Relaxed structures: I4/mmm SnF4(001) on F-43m SiGe(110)

4 cells of SnF4(001) on 3 of SiGe(110), with [110] along [001]; the film is strained by +2.1% and −3.8% in the plane and +0.3% along its normal. The learned potential PET-MAD placed the film on the substrate, for up to three pairs of terminations. DFT then relaxed up to 6 Å on each side of the interface, with the rest of the substrate held and the rest of the film rigid, and the same atoms of each slab alone.

The interface (80 F, 36 Ge, 6 H, 36 Si and 20 Sn atoms), relaxed in r2SCAN+rVV10:
178
Lattice="0 5.5305 0 -11.7319 0 0 0 0 57.6" pbc="T T F"
H -9.77 3.64 6.945
H -5.859 3.64 6.945
H -1.949 3.64 6.945
H -11.718 0.519 6.975
H -7.808 0.519 6.975
H -3.897 0.519 6.975
Si -11.725 1.399 8.182
Si -7.814 1.399 8.182
Si -3.903 1.399 8.182
Ge -9.769 2.748 8.197
Ge -5.858 2.748 8.197
Ge -1.948 2.748 8.197
Ge -11.725 0.002 10.117
Ge -7.814 0.002 10.117
Ge -3.903 0.002 10.117
Si -9.771 4.153 10.116
Si -5.86 4.153 10.116
Si -1.95 4.153 10.116
Si -11.729 1.384 12.07
Si -7.819 1.384 12.07
Si -3.908 1.384 12.07
Ge -9.773 2.767 12.072
Ge -5.862 2.767 12.072
Ge -1.952 2.767 12.072
Ge -7.821 0 14.026
Ge -3.911 0 14.026
Ge 0 0 14.026
Si -9.777 4.148 14.026
Si -5.866 4.148 14.026
Si -1.955 4.148 14.026
Si -7.821 1.383 15.981
Si -3.911 1.383 15.981
Si 0 1.383 15.981
Ge -9.777 2.765 15.981
Ge -5.866 2.765 15.981
Ge -1.955 2.765 15.981
Ge -7.821 0 17.936
Ge -3.911 0 17.936
Ge 0 0 17.936
Si -9.777 4.148 17.936
Si -5.866 4.148 17.936
Si -1.955 4.148 17.936
Si -7.821 1.383 19.892
Si -3.911 1.383 19.892
Si 0 1.383 19.892
Ge -9.777 2.765 19.892
Ge -5.866 2.765 19.892
Ge -1.955 2.765 19.892
Ge -7.821 0 21.847
Ge -3.911 0 21.847
Ge 0 0 21.847
Si -9.777 4.148 21.847
Si -5.866 4.148 21.847
Si -1.955 4.148 21.847
Si -7.821 1.383 23.802
Si -3.911 1.383 23.802
Si 0 1.383 23.802
Ge -9.777 2.765 23.802
Ge -5.866 2.765 23.802
Ge -1.955 2.765 23.802
Si -1.984 4.173 25.733
Ge -7.834 0.002 25.754
Ge -3.939 0.017 25.77
Ge -0.012 0.003 25.778
Si -9.79 4.147 25.772
Si -5.878 4.14 25.766
Ge -2.025 2.759 27.634
Si -7.829 1.38 27.714
Ge -9.803 2.773 27.744
Ge -5.86 2.774 27.732
Si -3.948 1.323 27.79
Si -0.05 1.416 27.762
Si -2.187 4.188 29.541
Ge -7.795 5.437 29.617
Ge -0.172 5.436 29.626
Si -9.859 4.209 29.696
Si -5.717 4.21 29.658
Ge -3.92 0.232 29.949
F -2.079 3.13 30.766
F -7.789 1.134 30.902
F -5.62 3.19 30.907
F -9.966 3.189 30.964
Sn -1.459 0.657 32.495
F -11.17 4.867 32.695
F -0.461 2.535 32.928
F -3.186 4.612 32.874
F -9.785 1.531 32.975
F -3.019 2.002 33.115
F -5.571 1.879 33.241
F -8.652 4.051 33.284
F -5.83 4.557 33.27
Sn -10.425 3.265 33.498
Sn -7.482 0.575 33.705
Sn -4.376 3.332 33.74
F -1.279 0.248 34.379
F -4.306 5.402 35.339
F -7.347 2.663 35.35
F -10.438 2.867 35.359
F -1.534 2.889 35.376
F -10.23 5.515 35.351
F -4.37 2.779 35.556
F -7.246 5.441 35.572
F -11.727 1.37 37.254
F -8.792 1.371 37.255
F -5.861 1.37 37.254
F -2.926 1.371 37.255
Sn -7.325 2.754 37.256
Sn -1.459 2.754 37.256
F -11.725 4.136 37.255
F -8.794 4.135 37.254
F -5.859 4.136 37.255
F -2.928 4.135 37.254
Sn -10.258 5.52 37.256
Sn -4.392 5.52 37.256
F -10.26 2.752 39.166
F -7.327 2.753 39.158
F -4.394 2.752 39.166
F -1.461 2.753 39.158
F -10.26 5.519 39.158
F -7.327 5.518 39.166
F -4.394 5.519 39.158
F -1.461 5.518 39.166
F -11.725 1.371 41.068
F -8.794 1.37 41.067
F -5.859 1.371 41.068
F -2.928 1.37 41.067
Sn -10.258 2.754 41.069
Sn -4.392 2.754 41.069
F -11.727 4.135 41.067
F -8.792 4.136 41.068
F -5.861 4.135 41.067
F -2.926 4.136 41.068
Sn -7.325 5.52 41.069
Sn -1.459 5.52 41.069
F -10.26 2.753 42.971
F -7.327 2.752 42.98
F -4.394 2.753 42.971
F -1.461 2.752 42.98
F -10.26 5.518 42.98
F -7.327 5.519 42.971
F -4.394 5.518 42.98
F -1.461 5.519 42.971
F -11.727 1.37 44.88
F -8.792 1.371 44.881
F -5.861 1.37 44.88
F -2.926 1.371 44.881
Sn -7.325 2.754 44.882
Sn -1.459 2.754 44.882
F -11.725 4.136 44.881
F -8.794 4.135 44.88
F -5.859 4.136 44.881
F -2.928 4.135 44.88
Sn -10.258 5.52 44.882
Sn -4.392 5.52 44.882
F -7.329 2.753 46.776
F -1.463 2.753 46.776
F -10.262 5.518 46.776
F -4.396 5.518 46.776
F -10.261 2.752 46.907
F -4.395 2.752 46.907
F -7.328 5.517 46.907
F -1.462 5.517 46.907
F -11.725 1.365 48.815
F -8.79 1.364 48.813
F -5.859 1.365 48.815
F -2.924 1.364 48.813
Sn -10.257 2.745 48.799
Sn -4.391 2.745 48.799
F -11.723 4.129 48.813
F -8.792 4.13 48.815
F -5.857 4.129 48.813
F -2.926 4.13 48.815
Sn -7.324 5.51 48.799
Sn -1.458 5.51 48.799
F -10.261 2.744 50.677
F -4.395 2.744 50.677
F -7.328 5.51 50.677
F -1.462 5.51 50.677

The strained slab of I4/mmm SnF4(001) alone (80 F and 20 Sn atoms), relaxed in r2SCAN+rVV10:
100
Lattice="0 5.5305 0 -11.7319 0 0 0 0 33.6" pbc="T T F"
F -10.477 2.722 7.278
F -4.611 2.722 7.278
F -7.539 5.493 7.278
F -1.673 5.493 7.278
F -9.148 1.194 9.126
F -3.283 1.193 9.127
F -6.213 1.487 9.127
F -0.347 1.487 9.127
F -8.867 3.959 9.123
F -3.002 3.959 9.123
F -5.937 4.252 9.123
F -0.07 4.252 9.123
Sn -10.474 2.723 9.151
Sn -4.608 2.723 9.151
Sn -7.542 5.489 9.151
Sn -1.676 5.489 9.151
F -10.472 2.72 11.041
F -4.607 2.718 11.041
F -7.544 5.482 11.041
F -1.678 5.482 11.041
F -7.543 2.743 11.121
F -1.677 2.744 11.121
F -10.473 5.511 11.121
F -4.607 5.512 11.121
F -9.007 1.355 13.01
F -6.076 1.354 13.009
F -3.141 1.355 13.01
F -0.21 1.354 13.009
Sn -7.541 2.739 13.011
Sn -1.675 2.739 13.011
F -9.009 4.119 13.009
F -6.074 4.12 13.01
F -3.143 4.119 13.009
F -0.208 4.12 13.01
Sn -10.474 5.504 13.011
Sn -4.608 5.504 13.011
F -10.475 2.737 14.921
F -7.542 2.737 14.914
F -4.609 2.737 14.921
F -1.676 2.737 14.914
F -10.475 5.503 14.914
F -7.542 5.502 14.921
F -4.609 5.503 14.914
F -1.676 5.502 14.921
F -9.009 1.354 16.822
F -6.074 1.355 16.823
F -3.143 1.354 16.822
F -0.208 1.355 16.823
Sn -10.474 2.739 16.824
Sn -4.608 2.739 16.824
F -9.007 4.12 16.823
F -6.076 4.119 16.822
F -3.141 4.12 16.823
F -0.21 4.119 16.822
Sn -7.541 5.504 16.824
Sn -1.675 5.504 16.824
F -10.475 2.737 18.727
F -7.542 2.737 18.735
F -4.609 2.737 18.727
F -1.676 2.737 18.735
F -10.475 5.502 18.735
F -7.542 5.503 18.727
F -4.609 5.502 18.735
F -1.676 5.503 18.727
F -9.007 1.355 20.636
F -6.076 1.354 20.635
F -3.141 1.355 20.636
F -0.21 1.354 20.635
Sn -7.541 2.739 20.637
Sn -1.675 2.739 20.637
F -9.009 4.119 20.635
F -6.074 4.12 20.636
F -3.143 4.119 20.635
F -0.208 4.12 20.636
Sn -10.474 5.504 20.637
Sn -4.608 5.504 20.637
F -7.544 2.737 22.531
F -1.678 2.737 22.531
F -10.477 5.502 22.531
F -4.611 5.502 22.531
F -10.476 2.736 22.662
F -4.61 2.736 22.662
F -7.543 5.501 22.662
F -1.677 5.501 22.662
F -9.005 1.348 24.568
F -6.075 1.349 24.57
F -3.139 1.348 24.568
F -0.209 1.349 24.57
Sn -10.472 2.729 24.554
Sn -4.606 2.729 24.554
F -9.008 4.114 24.57
F -6.072 4.113 24.568
F -3.142 4.114 24.57
F -0.206 4.113 24.568
Sn -7.539 5.494 24.554
Sn -1.673 5.494 24.554
F -10.476 2.728 26.432
F -4.61 2.728 26.432
F -7.543 5.494 26.432
F -1.677 5.494 26.432
